Relaxed structures: P63mc ZnO(11-20) on Pnma BaI2(100)

2 cells of ZnO(11-20) on 1 of BaI2(100), with [0001] along [010]; the film is strained by +1.6% and −4.5% in the plane and +1.9% along its normal. The learned potential PET-MAD placed the film on the substrate, for up to three pairs of terminations. DFT then relaxed up to 6 Å on each side of the interface, with the rest of the substrate held and the rest of the film rigid, and the same atoms of each slab alone.

The interface (10 Ba, 20 I, 56 O and 56 Zn atoms), relaxed in r2SCAN+rVV10:
142
Lattice="5.2851 0 0 0 10.6961 0 0 0 57.6" pbc="T T F"
I 1.314 3.275 6.654
I 1.319 9.797 6.941
Ba 3.964 1.342 8.133
Ba 1.319 6.674 8.484
I 3.966 4.678 9.301
I 3.97 8.885 10.181
I 1.318 1.715 10.75
I 1.321 6.096 11.853
Ba 3.964 4.068 12.818
Ba 1.321 9.416 12.786
I 3.964 0.748 13.751
I 3.964 7.145 14.788
I 1.321 3.551 15.264
I 1.321 9.948 16.301
Ba 1.321 6.629 17.234
Ba 3.964 1.28 17.266
I 3.964 4.6 18.199
I 3.964 8.899 19.236
I 1.321 1.797 19.712
I 1.321 6.096 20.749
Ba 3.964 4.068 21.714
Ba 1.321 9.416 21.682
I 3.964 0.748 22.646
I 3.987 7.164 23.615
I 1.333 3.556 24.088
I 1.29 10.028 25.226
Ba 1.38 6.518 25.938
Ba 3.905 0.983 26.529
I 4.033 4.323 27.044
I 3.985 8.338 27.516
O 3.908 0.94 29.287
O 1.339 4.433 29.543
Zn 3.22 4.567 29.627
O 1.308 9.796 29.562
Zn 3.196 9.793 29.591
Zn 0.425 0.715 29.807
O 3.988 6.284 29.807
Zn 0.528 6.068 29.931
Zn 3.266 1.745 31.032
Zn 0.644 3.579 31.14
O 1.305 1.736 31.165
O 3.959 3.558 31.156
Zn 0.641 8.953 31.179
O 3.962 9.052 31.222
O 1.335 7.148 31.306
Zn 3.289 7.201 31.3
O 3.941 0.998 32.762
O 1.319 4.407 32.817
Zn 3.297 4.423 32.802
O 1.3 9.809 32.847
Zn 0.623 0.949 32.856
Zn 0.639 6.249 32.913
O 3.965 6.271 32.909
Zn 3.26 9.854 32.862
O 1.32 1.765 34.484
Zn 3.292 1.78 34.458
Zn 0.642 3.61 34.478
O 3.959 3.622 34.479
O 1.319 7.131 34.51
Zn 3.281 7.144 34.502
Zn 0.634 8.968 34.479
O 3.952 8.993 34.478
Zn 0.64 0.937 36.126
O 3.955 0.953 36.126
O 1.312 4.44 36.126
Zn 3.283 4.456 36.126
Zn 0.64 6.285 36.126
O 3.955 6.301 36.126
O 1.312 9.788 36.126
Zn 3.283 9.804 36.126
O 1.312 1.766 37.773
Zn 3.283 1.782 37.773
Zn 0.64 3.611 37.773
O 3.955 3.627 37.774
O 1.312 7.114 37.773
Zn 3.283 7.13 37.773
Zn 0.64 8.959 37.773
O 3.955 8.975 37.774
Zn 0.64 0.937 39.421
O 3.955 0.953 39.421
O 1.312 4.44 39.42
Zn 3.283 4.456 39.421
Zn 0.64 6.285 39.421
O 3.955 6.301 39.421
O 1.312 9.788 39.42
Zn 3.283 9.804 39.421
O 1.312 1.766 41.068
Zn 3.283 1.782 41.068
Zn 0.64 3.611 41.068
O 3.955 3.627 41.069
O 1.312 7.114 41.068
Zn 3.283 7.13 41.068
Zn 0.64 8.959 41.068
O 3.955 8.975 41.069
Zn 0.64 0.937 42.716
O 3.955 0.953 42.716
O 1.312 4.44 42.715
Zn 3.283 4.456 42.716
Zn 0.64 6.285 42.716
O 3.955 6.301 42.716
O 1.312 9.788 42.715
Zn 3.283 9.804 42.716
O 1.312 1.766 44.363
Zn 3.283 1.782 44.363
Zn 0.64 3.611 44.363
O 3.955 3.627 44.363
O 1.312 7.114 44.363
Zn 3.283 7.13 44.363
Zn 0.64 8.959 44.363
O 3.955 8.975 44.363
Zn 0.64 0.937 46.011
O 3.955 0.953 46.011
O 1.312 4.44 46.01
Zn 3.283 4.456 46.011
Zn 0.64 6.285 46.011
O 3.955 6.301 46.011
O 1.312 9.788 46.01
Zn 3.283 9.804 46.011
Zn 3.272 1.803 47.633
Zn 0.629 3.592 47.634
Zn 3.272 7.152 47.633
Zn 0.629 8.94 47.634
O 1.304 1.747 47.664
O 3.946 3.649 47.666
O 1.304 7.095 47.664
O 3.946 8.997 47.666
Zn 0.638 0.887 49.337
O 3.96 0.992 49.293
O 1.317 4.408 49.293
Zn 3.281 4.512 49.335
Zn 0.638 6.235 49.337
O 3.96 6.34 49.293
O 1.317 9.756 49.293
Zn 3.281 9.86 49.335
Zn 3.122 2.02 50.716
Zn 0.477 3.383 50.718
Zn 3.122 7.368 50.716
Zn 0.477 8.731 50.718
O 1.309 1.723 50.953
O 3.95 3.683 50.954
O 1.309 7.071 50.953
O 3.95 9.031 50.954

The strained slab of P63mc ZnO(11-20) alone (56 O and 56 Zn atoms), relaxed in r2SCAN+rVV10:
112
Lattice="5.2851 0 0 0 10.6961 0 0 0 34.56" pbc="T T F"
O 3.968 1.002 6.573
O 1.325 4.39 6.574
O 3.967 6.351 6.574
O 1.326 9.738 6.574
Zn 0.494 0.701 6.81
Zn 3.138 4.689 6.812
Zn 0.493 6.049 6.81
Zn 3.138 10.036 6.813
O 1.334 1.727 8.236
Zn 3.298 1.832 8.192
Zn 0.655 3.554 8.19
O 3.977 3.66 8.234
O 1.334 7.075 8.236
Zn 3.298 7.179 8.192
Zn 0.655 8.901 8.189
O 3.977 9.008 8.235
Zn 0.647 0.909 9.894
O 3.963 0.971 9.862
O 1.321 4.413 9.862
Zn 3.289 4.473 9.895
Zn 0.646 6.257 9.894
O 3.963 6.318 9.861
O 1.322 9.76 9.861
Zn 3.289 9.821 9.895
O 1.329 1.754 11.52
Zn 3.297 1.78 11.515
Zn 0.654 3.599 11.512
O 3.97 3.625 11.519
O 1.328 7.102 11.52
Zn 3.297 7.128 11.515
Zn 0.654 8.946 11.513
O 3.97 8.974 11.521
Zn 0.65 0.929 13.159
O 3.965 0.945 13.159
O 1.322 4.432 13.158
Zn 3.293 4.448 13.159
Zn 0.65 6.277 13.159
O 3.965 6.293 13.159
O 1.322 9.78 13.158
Zn 3.293 9.796 13.159
O 1.322 1.758 14.806
Zn 3.293 1.774 14.806
Zn 0.65 3.603 14.806
O 3.965 3.619 14.806
O 1.322 7.106 14.806
Zn 3.293 7.122 14.806
Zn 0.65 8.951 14.806
O 3.965 8.967 14.806
Zn 0.65 0.929 16.453
O 3.965 0.945 16.454
O 1.322 4.432 16.453
Zn 3.293 4.448 16.453
Zn 0.65 6.277 16.453
O 3.965 6.293 16.454
O 1.322 9.78 16.453
Zn 3.293 9.796 16.453
O 1.322 1.758 18.1
Zn 3.293 1.774 18.101
Zn 0.65 3.603 18.101
O 3.965 3.619 18.101
O 1.322 7.106 18.1
Zn 3.293 7.122 18.101
Zn 0.65 8.951 18.101
O 3.965 8.967 18.101
Zn 0.65 0.929 19.748
O 3.965 0.945 19.749
O 1.322 4.432 19.748
Zn 3.293 4.448 19.748
Zn 0.65 6.277 19.748
O 3.965 6.293 19.749
O 1.322 9.78 19.748
Zn 3.293 9.796 19.748
O 1.322 1.758 21.395
Zn 3.293 1.774 21.396
Zn 0.65 3.603 21.396
O 3.965 3.619 21.396
O 1.322 7.106 21.395
Zn 3.293 7.122 21.396
Zn 0.65 8.951 21.396
O 3.965 8.967 21.396
Zn 0.65 0.929 23.043
O 3.965 0.945 23.043
O 1.322 4.432 23.043
Zn 3.293 4.448 23.043
Zn 0.65 6.277 23.043
O 3.965 6.293 23.043
O 1.322 9.78 23.043
Zn 3.293 9.796 23.043
O 1.314 1.739 24.697
Zn 3.282 1.795 24.665
Zn 0.64 3.584 24.667
O 3.956 3.641 24.698
O 1.314 7.088 24.697
Zn 3.282 7.144 24.665
Zn 0.64 8.932 24.667
O 3.956 8.989 24.698
O 3.97 0.984 26.326
O 1.328 4.4 26.325
O 3.97 6.332 26.326
O 1.328 9.748 26.325
Zn 0.648 0.879 26.369
Zn 3.291 4.504 26.368
Zn 0.648 6.228 26.369
Zn 3.291 9.852 26.368
Zn 3.132 2.012 27.748
Zn 3.132 7.36 27.748
Zn 0.487 3.375 27.751
Zn 0.487 8.723 27.751
O 1.319 1.715 27.986
O 3.961 3.675 27.987
O 1.319 7.063 27.986
O 3.961 9.023 27.987

The interface (10 Ba, 20 I, 56 O and 56 Zn atoms), relaxed in r2SCAN+rVV10:
142
Lattice="5.2851 0 0 0 10.6961 0 0 0 60.48" pbc="T T F"
I 3.967 7.319 7.559
I 1.327 10.52 8.461
Ba 1.323 7.028 9.638
Ba 3.968 1.18 10.069
I 3.965 4.558 10.512
I 3.965 8.873 11.746
I 1.325 1.843 12.354
I 1.321 6.096 13.236
Ba 3.964 4.068 14.2
Ba 1.321 9.416 14.168
I 3.964 0.748 15.133
I 3.964 7.145 16.17
I 1.321 3.551 16.646
I 1.321 9.948 17.683
Ba 3.964 1.28 18.648
Ba 1.321 6.629 18.616
I 3.964 4.6 19.581
I 3.964 8.899 20.618
I 1.321 1.797 21.094
I 1.321 6.096 22.131
Ba 3.964 4.068 23.096
Ba 1.321 9.416 23.064
I 3.964 0.748 24.029
I 3.947 7.132 25.016
I 1.302 3.604 25.545
I 1.311 9.896 26.671
Ba 1.285 6.587 27.45
Ba 3.932 1.682 27.456
I 3.91 5.057 28.838
I 1.284 1.805 29.473
O 3.472 8.168 31.438
O 0.983 4.869 31.491
O 0.846 10.047 31.536
O 3.661 2.888 31.566
Zn 0.242 3.109 31.618
Zn 2.82 4.566 31.662
Zn 5.278 8.407 31.809
Zn 2.678 9.852 31.77
Zn 0.23 0.303 33.118
Zn 2.922 2.047 33.124
Zn 0.262 5.586 33.13
Zn 2.851 7.352 33.123
O 3.546 0.182 33.151
O 0.953 2.108 33.168
O 3.584 5.556 33.171
O 0.896 7.441 33.204
Zn 0.253 2.922 34.81
O 3.572 2.875 34.808
Zn 2.897 4.719 34.815
O 0.93 4.766 34.805
O 3.533 8.233 34.776
Zn 0.216 8.288 34.846
O 0.893 10.131 34.791
Zn 2.859 10.08 34.825
Zn 0.236 0.25 36.447
O 3.553 0.218 36.448
Zn 2.883 2.067 36.446
Zn 0.243 5.588 36.441
Zn 2.882 7.414 36.44
O 0.917 2.088 36.455
O 3.56 5.573 36.45
O 0.914 7.436 36.455
Zn 0.236 2.916 38.09
O 3.551 2.9 38.09
Zn 2.878 4.745 38.09
O 0.908 4.761 38.09
O 3.551 8.248 38.09
Zn 0.236 8.264 38.09
O 0.908 10.109 38.09
Zn 2.878 10.093 38.09
Zn 0.236 0.242 39.738
O 3.551 0.226 39.737
O 0.908 2.087 39.738
Zn 2.878 2.071 39.738
Zn 0.236 5.59 39.738
O 3.551 5.574 39.737
O 0.908 7.435 39.738
Zn 2.878 7.419 39.738
Zn 0.236 2.916 41.385
O 3.551 2.9 41.385
Zn 2.878 4.745 41.385
O 0.908 4.761 41.385
O 3.551 8.248 41.385
Zn 0.236 8.264 41.385
O 0.908 10.109 41.385
Zn 2.878 10.093 41.385
Zn 0.236 0.242 43.033
O 3.551 0.226 43.032
O 0.908 2.087 43.033
Zn 2.878 2.071 43.033
Zn 0.236 5.59 43.033
O 3.551 5.574 43.032
O 0.908 7.435 43.033
Zn 2.878 7.419 43.033
Zn 0.236 2.916 44.68
O 3.551 2.9 44.68
Zn 2.878 4.745 44.68
O 0.908 4.761 44.68
O 3.551 8.248 44.68
Zn 0.236 8.264 44.68
O 0.908 10.109 44.68
Zn 2.878 10.093 44.68
Zn 0.236 0.242 46.328
O 3.551 0.226 46.327
O 0.908 2.087 46.328
Zn 2.878 2.071 46.327
Zn 0.236 5.59 46.328
O 3.551 5.574 46.327
O 0.908 7.435 46.328
Zn 2.878 7.419 46.327
Zn 0.236 2.916 47.975
O 3.551 2.9 47.975
Zn 2.878 4.745 47.975
O 0.908 4.761 47.975
O 3.551 8.248 47.975
Zn 0.236 8.264 47.975
O 0.908 10.109 47.975
Zn 2.878 10.093 47.975
O 3.542 0.207 49.629
Zn 0.225 0.263 49.597
O 0.899 2.109 49.63
Zn 2.868 2.052 49.598
Zn 0.225 5.611 49.597
O 3.542 5.555 49.629
Zn 2.868 7.4 49.598
O 0.899 7.457 49.63
O 3.556 2.868 51.257
Zn 0.234 2.972 51.299
Zn 2.876 4.695 51.301
O 0.913 4.8 51.258
O 3.556 8.216 51.257
Zn 0.234 8.32 51.299
Zn 2.876 10.043 51.301
O 0.913 10.148 51.258
Zn 0.075 0.48 52.68
Zn 2.716 1.843 52.683
Zn 0.075 5.828 52.68
Zn 2.716 7.191 52.683
O 3.547 0.183 52.918
O 0.904 2.143 52.919
O 3.547 5.531 52.918
O 0.904 7.491 52.919
